Relaxed structures: Pm-3m NdZn(110) on Pm-3n Mo3Ga(110)

2 cells of NdZn(110) on 1 of Mo3Ga(110), with [1-10] along [001]; the film is strained by −4.4% and −4.4% in the plane and +4.9% along its normal. The learned potential PET-MAD placed the film on the substrate, for up to three pairs of terminations. DFT then relaxed up to 6 Å on each side of the interface, with the rest of the substrate held and the rest of the film rigid, and the same atoms of each slab alone.

The interface (8 Ga, 24 Mo, 10 Nd and 10 Zn atoms), relaxed in r2SCAN+rVV10:
52
Lattice="4.9352 0 0 0 6.9794 0 0 0 40.32" pbc="T T F"
Ga 2.467 3.519 7.081
Ga 0.009 6.951 7.077
Mo 4.933 4.271 7.868
Mo 2.474 6.199 7.874
Mo 1.235 1.746 8.773
Mo 3.706 1.745 8.772
Mo 2.47 4.431 9.581
Mo 0.003 6.039 9.577
Ga 2.471 0.002 10.469
Ga 0.003 3.489 10.469
Mo 0.001 0.881 11.319
Mo 2.47 2.61 11.32
Mo 1.234 5.234 12.19
Mo 3.701 5.234 12.19
Mo 2.468 0.872 13.063
Mo 0 2.617 13.063
Ga 0 0 13.935
Ga 2.468 3.49 13.935
Mo 0 4.374 14.801
Mo 2.468 6.089 14.8
Mo 1.236 1.748 15.674
Mo 3.699 1.748 15.674
Mo 2.468 4.364 16.559
Mo 0 6.111 16.552
Ga 2.468 0.003 17.376
Ga 0 3.494 17.375
Mo 0 0.884 18.325
Mo 2.468 2.613 18.39
Mo 1.251 5.223 19.134
Mo 3.684 5.224 19.134
Mo 2.468 0.749 19.926
Mo 0 2.756 19.934
Zn 0 0.278 20.995
Zn 0 4.76 21.603
Nd 2.467 2.988 21.778
Nd 2.468 6.22 22.382
Nd 0 2.306 24.009
Nd 0.001 5.805 24.702
Zn 2.468 4.009 24.817
Zn 2.468 0.927 24.931
Zn 0.001 0.793 27.333
Nd 2.469 2.538 27.333
Zn 0.001 4.283 27.333
Nd 2.469 6.028 27.333
Nd 4.934 2.532 29.951
Nd 4.934 6.022 29.951
Zn 2.464 0.794 30.652
Zn 2.464 4.284 30.652
Zn 4.931 0.796 32.52
Zn 4.931 4.286 32.52
Nd 2.462 2.543 33.217
Nd 2.462 6.033 33.217

The slab of Pm-3n Mo3Ga(110) alone (8 Ga and 24 Mo atoms), relaxed in r2SCAN+rVV10:
32
Lattice="4.9352 0 0 0 6.9794 0 0 0 25.92" pbc="T T F"
Ga 2.467 3.519 6.561
Ga 0.009 6.951 6.557
Mo 4.933 4.271 7.348
Mo 2.474 6.199 7.354
Mo 1.235 1.746 8.253
Mo 3.706 1.745 8.252
Mo 2.47 4.431 9.061
Mo 0.003 6.039 9.057
Ga 2.471 0.002 9.949
Ga 0.003 3.489 9.949
Mo 0.001 0.881 10.799
Mo 2.47 2.61 10.8
Mo 1.234 5.234 11.67
Mo 3.701 5.234 11.67
Mo 2.468 0.872 12.543
Mo 0 2.617 12.543
Ga 0 0 13.415
Ga 2.468 3.49 13.415
Mo 4.934 4.382 14.279
Mo 2.467 6.087 14.279
Mo 1.234 1.746 15.142
Mo 3.701 1.744 15.142
Mo 2.466 4.35 16.04
Mo 4.933 6.119 16.04
Ga 2.466 0.026 16.846
Ga 4.932 3.464 16.845
Mo 4.935 0.896 17.89
Mo 2.465 2.594 17.891
Mo 1.231 5.233 18.498
Mo 3.699 5.236 18.5
Mo 2.453 0.775 19.411
Mo 0.013 2.715 19.41

The strained slab of Pm-3m NdZn(110) alone (10 Nd and 10 Zn atoms), relaxed in r2SCAN+rVV10:
20
Lattice="4.9352 0 0 0 6.9794 0 0 0 25.6" pbc="T T F"
Nd 2.471 2.564 7.079
Nd 2.471 6.054 7.079
Zn 0.004 0.818 7.698
Zn 0.004 4.308 7.698
Zn 2.473 0.817 9.578
Zn 2.473 4.306 9.578
Nd 0.005 2.56 10.204
Nd 0.005 6.05 10.204
Zn 0.005 0.818 12.794
Nd 2.473 2.563 12.794
Zn 0.005 4.308 12.794
Nd 2.473 6.053 12.794
Nd 0.003 2.557 15.412
Nd 0.003 6.047 15.412
Zn 2.468 0.819 16.113
Zn 2.468 4.309 16.113
Zn 0 0.821 17.981
Zn 0 4.311 17.981
Nd 2.466 2.568 18.678
Nd 2.466 6.058 18.678

The interface (8 Ga, 24 Mo, 10 Nd and 10 Zn atoms), relaxed in r2SCAN+rVV10:
52
Lattice="4.9352 0 0 0 6.9794 0 0 0 40.32" pbc="T T F"
Ga 0.004 6.944 6.824
Mo 0.009 4.324 7.721
Mo 2.47 6.276 7.692
Mo 1.218 1.7 8.598
Mo 3.719 1.7 8.593
Mo 2.466 4.39 9.217
Mo 0 6.036 9.358
Ga 0 3.481 10.257
Ga 2.469 6.954 10.278
Mo 0.001 0.882 11.116
Mo 2.468 2.626 11.082
Mo 1.235 5.224 11.978
Mo 3.698 5.224 11.979
Mo 2.468 0.872 12.839
Mo 0 2.617 12.839
Ga 0 0 13.711
Ga 2.468 3.49 13.711
Mo 0 4.362 14.584
Mo 2.468 6.107 14.584
Mo 1.231 1.74 15.448
Mo 3.704 1.74 15.448
Mo 2.468 4.357 16.315
Mo 0 6.088 16.331
Ga 0 3.475 17.197
Ga 2.468 6.969 17.155
Mo 2.468 2.558 18.038
Mo 0 0.855 18.194
Mo 1.213 5.274 18.913
Mo 3.723 5.274 18.913
Mo 2.468 0.776 19.745
Mo 0 2.641 19.79
Ga 2.468 3.454 20.457
Zn 2.468 5.71 21.455
Nd 0 0.317 21.756
Zn 2.468 1.955 22.326
Nd 0 4.037 22.291
Nd 2.469 0.051 24.559
Zn 0.002 1.801 24.767
Nd 2.47 3.636 24.872
Zn 0.002 5.532 25.048
Nd 0.002 0.241 27.485
Zn 2.47 1.986 27.485
Nd 0.002 3.731 27.485
Zn 2.47 5.476 27.485
Nd 2.467 0.235 30.103
Nd 2.467 3.725 30.103
Zn 4.932 1.987 30.804
Zn 4.932 5.477 30.804
Zn 2.464 1.989 32.672
Zn 2.464 5.479 32.672
Nd 4.931 0.246 33.369
Nd 4.931 3.736 33.369

The slab of Pm-3n Mo3Ga(110) alone (8 Ga and 24 Mo atoms), relaxed in r2SCAN+rVV10:
32
Lattice="4.9352 0 0 0 6.9794 0 0 0 26.88" pbc="T T F"
Ga 0.004 6.944 6.551
Mo 0.009 4.324 7.448
Mo 2.47 6.276 7.419
Mo 1.218 1.7 8.325
Mo 3.719 1.7 8.321
Mo 2.466 4.39 8.945
Mo 0 6.036 9.085
Ga 0 3.481 9.984
Ga 2.469 6.954 10.005
Mo 0.001 0.882 10.843
Mo 2.468 2.626 10.809
Mo 1.235 5.224 11.705
Mo 3.698 5.224 11.707
Mo 2.468 0.872 12.566
Mo 0 2.617 12.566
Ga 0 0 13.438
Ga 2.468 3.49 13.438
Mo 0 4.362 14.311
Mo 2.468 6.107 14.311
Mo 1.235 1.736 15.175
Mo 3.7 1.736 15.175
Mo 2.467 4.359 16.032
Mo 0 6.108 16.067
Ga 0 3.447 16.892
Ga 2.467 6.969 16.906
Mo 2.468 2.545 17.787
Mo 4.935 0.883 17.951
Mo 1.257 5.18 18.567
Mo 3.678 5.18 18.568
Mo 2.471 0.866 19.468
Mo 4.934 2.751 19.498
Ga 2.467 3.46 20.312

The interface (8 Ga, 24 Mo, 10 Nd and 10 Zn atoms), relaxed in r2SCAN+rVV10:
52
Lattice="4.9352 0 0 0 6.9794 0 0 0 40.32" pbc="T T F"
Mo 0.242 4.204 7.021
Mo 2.696 6.259 7.024
Mo 1.195 1.71 7.898
Mo 3.667 1.786 7.898
Mo 2.458 4.4 8.485
Mo 4.923 6.07 8.482
Ga 4.932 3.509 9.547
Ga 2.463 6.964 9.544
Mo 0 0.866 10.37
Mo 2.469 2.624 10.371
Mo 1.236 5.236 11.24
Mo 3.702 5.235 11.241
Mo 2.468 0.872 12.101
Mo 0 2.617 12.101
Ga 0 0 12.974
Ga 2.468 3.49 12.974
Mo 0 4.362 13.846
Mo 2.468 6.107 13.846
Mo 1.232 1.745 14.71
Mo 3.704 1.746 14.71
Mo 2.47 4.377 15.581
Mo 0.002 6.09 15.586
Ga 2.47 0.029 16.446
Ga 0.003 3.465 16.451
Mo 2.47 2.575 17.349
Mo 0.002 0.93 17.359
Mo 1.235 5.24 18.092
Mo 3.706 5.241 18.091
Mo 2.47 0.883 19.123
Mo 0.003 2.606 19.149
Ga 2.471 3.595 19.781
Ga 0.004 6.817 19.806
Zn 0.01 4.202 21.311
Nd 2.475 6.108 21.557
Zn 0.014 1.319 21.683
Nd 2.48 2.639 22.458
Nd 0.01 6.138 24.155
Nd 0.009 2.644 24.727
Zn 2.478 0.686 24.869
Zn 2.478 4.624 24.875
Zn 0.011 0.929 27.361
Nd 2.478 2.674 27.361
Zn 0.011 4.419 27.361
Nd 2.478 6.163 27.361
Nd 0.008 2.668 29.979
Nd 0.008 6.158 29.979
Zn 2.473 0.93 30.68
Zn 2.473 4.42 30.68
Zn 0.005 0.932 32.548
Zn 0.005 4.422 32.548
Nd 2.472 2.679 33.245
Nd 2.472 6.168 33.245

The slab of Pm-3n Mo3Ga(110) alone (8 Ga and 24 Mo atoms), relaxed in r2SCAN+rVV10:
32
Lattice="4.9352 0 0 0 6.9794 0 0 0 25.92" pbc="T T F"
Mo 0.242 4.204 6.555
Mo 2.696 6.259 6.558
Mo 1.195 1.71 7.431
Mo 3.667 1.786 7.431
Mo 2.458 4.4 8.018
Mo 4.923 6.07 8.015
Ga 4.932 3.509 9.08
Ga 2.463 6.964 9.078
Mo 0 0.866 9.903
Mo 2.469 2.624 9.904
Mo 1.236 5.236 10.773
Mo 3.702 5.235 10.774
Mo 2.468 0.872 11.635
Mo 0 2.617 11.635
Ga 0 0 12.507
Ga 2.468 3.49 12.507
Mo 0 4.362 13.38
Mo 2.468 6.107 13.38
Mo 1.233 1.744 14.256
Mo 3.7 1.746 14.255
Mo 2.47 4.368 15.124
Mo 0.002 6.101 15.124
Ga 0.002 3.496 15.981
Ga 2.47 6.973 15.981
Mo 0.001 0.948 16.86
Mo 2.469 2.542 16.86
Mo 1.238 5.235 17.698
Mo 3.705 5.234 17.698
Mo 2.473 0.808 18.606
Mo 0.005 2.682 18.606
Ga 0.006 0.054 19.349
Ga 2.474 3.436 19.349
